Relaxed structures from a DFT study of ClF3 adsorbed on hydroxylated hexagonal La2O3(0001), with 10.0 OH per nm²

They can include metastable forms and reference structures, such as a clean host or a free molecule. Learned potentials proposed many of the starting structures, and made any amorphous part.

A slab (ClF3H12La36O60), relaxed in r2SCAN+rVV10 with the first 45 atoms held:
112
Lattice="11.7859 0 0 -5.893 10.2069 0 0 0 33" pbc="T T F"
O 1.963 1.134 5
O 5.891 1.134 5
O 9.82 1.134 5
O -0.001 4.536 5
O 3.927 4.536 5
O 7.856 4.536 5
O -1.966 7.938 5
O 1.963 7.938 5
O 5.891 7.938 5
La -0.001 2.267 5.603
La 3.928 2.267 5.603
La 7.856 2.267 5.603
La -1.965 5.67 5.603
La 1.963 5.67 5.603
La 5.892 5.67 5.603
La -3.93 9.072 5.603
La -0.001 9.072 5.603
La 3.928 9.072 5.603
O 3.926 0 7.106
O 7.855 0 7.106
O 11.784 0 7.106
O 1.962 3.402 7.106
O 5.891 3.402 7.106
O 9.82 3.402 7.106
O -0.002 6.805 7.106
O 3.926 6.805 7.106
O 7.855 6.805 7.106
La 1.96 1.131 8.585
La 5.888 1.131 8.585
La 9.817 1.131 8.585
La -0.005 4.533 8.585
La 3.924 4.533 8.585
La 7.853 4.533 8.585
La -1.969 7.936 8.585
La 1.96 7.936 8.585
La 5.888 7.936 8.585
O -0.004 2.265 9.241
O 3.924 2.265 9.241
O 7.853 2.265 9.241
O -1.968 5.668 9.241
O 1.96 5.668 9.241
O 5.889 5.668 9.241
O -3.933 9.07 9.241
O -0.004 9.07 9.241
O 3.924 9.07 9.241
O 5.889 7.932 10.95
O 5.871 1.043 11.007
O 1.896 1.168 11.025
O 9.88 1.194 11.026
O 3.96 4.569 11.109
O 7.778 4.569 11.077
O 1.943 7.895 11.138
O -1.894 7.876 11.157
O 0.009 4.561 11.282
La 3.9 2.219 11.677
La 7.844 2.217 11.689
La 5.881 5.779 11.719
La -3.973 9.091 11.705
La 0.024 9.076 11.681
La 3.997 9.131 11.728
La -0.01 2.234 11.807
La -2.057 5.615 11.752
La 2.043 5.643 11.798
O 5.816 2.723 13.222
O 6.051 9.909 13.172
O 2.456 3.193 13.326
O 9.19 3.275 13.323
O -4.007 7.138 13.277
O 4.037 7.326 13.296
O 3.61 0.08 13.415
O 8.168 0.217 13.368
H 5.878 3.609 13.663
O -1.605 5.882 14.149
O 0.075 8.656 14.05
O 5.843 5.178 14.163
O 1.758 5.821 14.253
O -0.13 2.352 14.354
La 1.885 1.277 14.706
La 5.912 7.787 14.732
La -2.119 8.06 14.72
La 5.863 0.763 14.829
La 8.066 4.742 14.796
La 9.558 1.417 14.899
La 3.703 4.528 14.909
La 2.231 8.054 14.868
La -0.005 4.538 15.162
O 7.268 2.607 15.661
O 4.107 2.131 15.759
O -4.105 9.376 15.829
O 4.449 9.455 15.759
O 4.094 6.587 16.135
O 1.806 10.169 16.231
O -2.017 3.558 16.321
O -3.83 6.689 16.253
O 1.884 3.465 16.365
O 0.19 7.277 16.512
H 7.476 2.43 16.584
O -1.083 9.401 16.6
H 3.784 2.25 16.658
H -4.05 8.928 16.677
H 4.121 9.306 16.654
H -0.281 8.155 16.828
H 3.905 6.739 17.068
H 1.633 9.868 17.128
H -3.779 6.596 17.208
H -1.903 3.733 17.26
H 1.805 3.657 17.307
H -1.606 9.747 17.327
F -0.155 5.051 17.721
Cl 1.112 6.445 17.787
F 2.309 7.866 17.782
F 2.187 5.463 18.947

A slab (ClF3H12La36O60), relaxed in r2SCAN+rVV10 with the first 45 atoms held:
112
Lattice="11.7859 0 0 -5.893 10.2069 0 0 0 33" pbc="T T F"
O 1.963 1.134 5
O 5.891 1.134 5
O 9.82 1.134 5
O -0.001 4.536 5
O 3.927 4.536 5
O 7.856 4.536 5
O -1.966 7.938 5
O 1.963 7.938 5
O 5.891 7.938 5
La -0.001 2.267 5.603
La 3.928 2.267 5.603
La 7.856 2.267 5.603
La -1.965 5.67 5.603
La 1.963 5.67 5.603
La 5.892 5.67 5.603
La -3.93 9.072 5.603
La -0.001 9.072 5.603
La 3.928 9.072 5.603
O 3.926 0 7.106
O 7.855 0 7.106
O 11.784 0 7.106
O 1.962 3.402 7.106
O 5.891 3.402 7.106
O 9.82 3.402 7.106
O -0.002 6.805 7.106
O 3.926 6.805 7.106
O 7.855 6.805 7.106
La 1.96 1.131 8.585
La 5.888 1.131 8.585
La 9.817 1.131 8.585
La -0.005 4.533 8.585
La 3.924 4.533 8.585
La 7.853 4.533 8.585
La -1.969 7.936 8.585
La 1.96 7.936 8.585
La 5.888 7.936 8.585
O -0.004 2.265 9.241
O 3.924 2.265 9.241
O 7.853 2.265 9.241
O -1.968 5.668 9.241
O 1.96 5.668 9.241
O 5.889 5.668 9.241
O -3.933 9.07 9.241
O -0.004 9.07 9.241
O 3.924 9.07 9.241
O 5.905 1.042 11.037
O 1.887 1.16 11.039
O 5.891 7.925 10.961
O 9.885 1.177 11.056
O 3.991 4.584 11.067
O 7.803 4.566 11.078
O -1.945 7.895 11.121
O 1.914 7.897 11.143
O -0.02 4.559 11.243
La 3.901 2.231 11.674
La 7.87 2.233 11.658
La 2.038 5.616 11.74
La 5.898 5.767 11.714
La -0.023 9.057 11.653
La 0.014 2.251 11.817
La -2.061 5.648 11.768
La -3.993 9.096 11.76
La 3.988 9.098 11.763
O 5.895 2.856 13.152
O 2.493 3.291 13.248
O 5.87 9.844 13.211
O 9.228 3.228 13.335
O -4.048 7.163 13.276
O 4.009 7.251 13.342
O 3.705 0.265 13.395
O 8.177 0.175 13.524
H 5.889 3.711 13.659
O -0.004 8.69 14.02
O 1.642 5.882 14.105
O 5.885 5.219 14.247
O -1.708 5.845 14.158
O -0.01 2.38 14.362
La 5.851 0.844 14.628
La 5.951 7.737 14.729
La 2.054 1.398 14.84
La 9.73 1.474 14.799
La 3.675 4.666 14.826
La 8.073 4.676 14.862
La 2.043 7.977 14.857
La -2.026 8.002 14.994
La 0.004 4.651 15.218
O 4.322 2.446 15.64
O 7.489 2.349 15.706
O -4.143 9.308 15.655
O 4.386 9.474 16.055
O 3.85 6.707 16.17
O 1.929 3.743 16.346
O 7.898 6.582 16.272
O 0.002 6.929 16.28
O -1.917 3.638 16.354
H 4.004 2.199 16.522
O -1.186 9.817 16.514
H -4.048 9.518 16.595
H 7.61 2.335 16.661
O 1.285 9.624 16.75
H 0.273 9.686 16.935
H 4.039 0.115 17.01
H 2.101 3.14 17.082
H 3.951 6.72 17.126
F 2.511 1.205 17.189
H 7.745 6.872 17.175
H 0.052 7.206 17.2
H 7.679 0.053 17.281
H 9.74 3.319 17.251
F 9.308 0.989 17.549
Cl 4.584 9.647 17.578
F 5.702 8.277 17.771

A slab (ClF3H12La36O60), relaxed in r2SCAN+rVV10 with the first 45 atoms held:
112
Lattice="11.7859 0 0 -5.893 10.2069 0 0 0 33" pbc="T T F"
O 1.963 1.134 5
O 5.891 1.134 5
O 9.82 1.134 5
O -0.001 4.536 5
O 3.927 4.536 5
O 7.856 4.536 5
O -1.966 7.938 5
O 1.963 7.938 5
O 5.891 7.938 5
La -0.001 2.267 5.603
La 3.928 2.267 5.603
La 7.856 2.267 5.603
La -1.965 5.67 5.603
La 1.963 5.67 5.603
La 5.892 5.67 5.603
La -3.93 9.072 5.603
La -0.001 9.072 5.603
La 3.928 9.072 5.603
O 3.926 0 7.106
O 7.855 0 7.106
O 11.784 0 7.106
O 1.962 3.402 7.106
O 5.891 3.402 7.106
O 9.82 3.402 7.106
O -0.002 6.805 7.106
O 3.926 6.805 7.106
O 7.855 6.805 7.106
La 1.96 1.131 8.585
La 5.888 1.131 8.585
La 9.817 1.131 8.585
La -0.005 4.533 8.585
La 3.924 4.533 8.585
La 7.853 4.533 8.585
La -1.969 7.936 8.585
La 1.96 7.936 8.585
La 5.888 7.936 8.585
O -0.004 2.265 9.241
O 3.924 2.265 9.241
O 7.853 2.265 9.241
O -1.968 5.668 9.241
O 1.96 5.668 9.241
O 5.889 5.668 9.241
O -3.933 9.07 9.241
O -0.004 9.07 9.241
O 3.924 9.07 9.241
O 1.926 1.138 10.98
O 5.899 1.06 11.003
O 9.833 1.158 10.965
O 5.904 7.965 10.991
O 7.826 4.545 11.133
O -0.002 4.591 11.139
O -1.943 7.924 11.13
O 1.916 7.892 11.115
O 3.967 4.565 11.209
La 7.848 2.189 11.622
La 0.021 2.231 11.707
La 3.891 2.19 11.716
La 1.998 5.647 11.75
La -0.008 9.082 11.68
La 3.955 9.091 11.719
La -2.022 5.66 11.763
La 5.921 5.793 11.766
La -3.96 9.107 11.768
O 9.501 3.298 13.06
O 11.567 0.131 13.151
O 5.932 2.789 13.19
O -4.056 7.177 13.242
O 3.704 0.21 13.348
O 4.091 7.161 13.316
O 8.198 0.121 13.356
O 2.299 3.038 13.367
H 5.98 3.642 13.699
O -1.06 3.157 13.832
O 0.037 8.665 14.005
O 1.652 5.81 14.148
O -1.677 5.812 14.197
O 5.994 5.145 14.305
La 9.951 1.043 14.693
La 3.703 4.636 14.724
La 6.01 0.784 14.765
La 5.914 7.566 14.864
La -2.022 8.014 14.923
La 2.28 1.341 15.014
La 8.208 4.639 14.955
La 2.086 7.963 14.969
O -4.195 9.262 15.435
La 0.051 4.682 15.454
O 7.899 2.295 15.587
O 4.469 2.486 15.689
F 0.1 2.07 15.775
O 4.326 9.218 15.829
O 3.927 6.506 16.22
O 7.847 6.629 16.265
O 0.095 6.989 16.338
O -1.452 9.912 16.33
O 2.151 3.885 16.414
H -4.275 9.285 16.403
O 1.524 9.871 16.429
H 7.897 1.943 16.488
H 4.295 2.401 16.635
O -1.992 4.335 16.761
H 4.272 9.162 16.792
H 0.827 9.623 17.049
H 3.977 0.089 17.084
H 2.187 3.303 17.183
H 3.84 6.382 17.169
H -3.756 6.506 17.201
H 0 7.192 17.273
F 2.484 1.302 17.528
H -2.048 3.802 17.557
Cl 0.896 0.159 18.23
F 5.443 9.35 18.674
